Relaxed surfaces of TlSbO3 (P-31c)

Miller indices refer to the conventional cell with roughly a = 5.3 Å, c = 14.2 Å. A slab's termination, or an adsorbate's site, needn't be the most stable one. Unless it was free, the lattice is the bulk crystal's, which may come from another functional.

A (0001) slab (12 O, 4 Sb and 4 Tl atoms), relaxed in r2SCAN+rVV10:
20
Lattice="5.3224 0 0 -2.6612 4.6094 0 0 0 26.6827" pbc="T T F"
Tl 0 3.073 7.198
O 3.672 0.213 8.716
O 1.01 1.323 8.716
O 3.302 3.073 8.716
Sb 0 0 9.823
Sb 2.661 1.536 9.82
O 1.647 0.221 10.929
O 4.308 1.316 10.929
O 2.029 3.073 10.929
Tl 0 3.073 12.451
Tl 2.661 1.536 14.232
O 0.632 1.537 15.754
O -1.646 3.294 15.754
O 1.014 4.388 15.754
Sb 0 0 16.86
Sb 0 3.073 16.862
O -0.641 1.536 17.966
O 1.652 3.286 17.966
O -1.01 4.397 17.966
Tl 2.661 1.536 19.484

A (0001) slab (24 O, 8 Sb and 8 Tl atoms), relaxed in r2SCAN+rVV10 with the first 22 atoms held:
40
Lattice="5.3224 0 0 -2.6612 4.6094 0 0 0 40.7296" pbc="T T F"
Tl 0 3.073 12.459
Tl 2.661 1.536 14.223
O 0.633 1.536 15.745
O -1.647 3.293 15.745
O 1.014 4.389 15.745
Sb 0 0 16.853
Sb 0 3.073 16.853
O -0.633 1.536 17.961
O 1.647 3.293 17.961
O -1.014 4.389 17.961
Tl 2.661 1.536 19.483
Tl 0 3.073 21.247
O 3.676 0.22 22.769
O 1.014 1.316 22.769
O 3.294 3.073 22.769
Sb 0 0 23.877
Sb 2.661 1.536 23.877
O 1.647 0.22 24.984
O 4.308 1.316 24.984
O 2.028 3.073 24.984
Tl 0 3.073 26.506
Tl 2.661 1.536 28.27
Tl 0 3.073 7.198
O 3.672 0.213 8.716
O 1.01 1.323 8.716
O 3.302 3.073 8.716
Sb 0 0 9.823
Sb 2.661 1.536 9.82
O 1.647 0.221 10.929
O 4.308 1.316 10.929
O 2.029 3.073 10.929
O 0.632 1.537 29.8
O -1.646 3.294 29.8
O 1.014 4.388 29.8
Sb 0 0 30.907
Sb 0 3.073 30.909
O -0.641 1.536 32.013
O 1.652 3.286 32.013
O -1.01 4.397 32.013
Tl 2.661 1.536 33.531
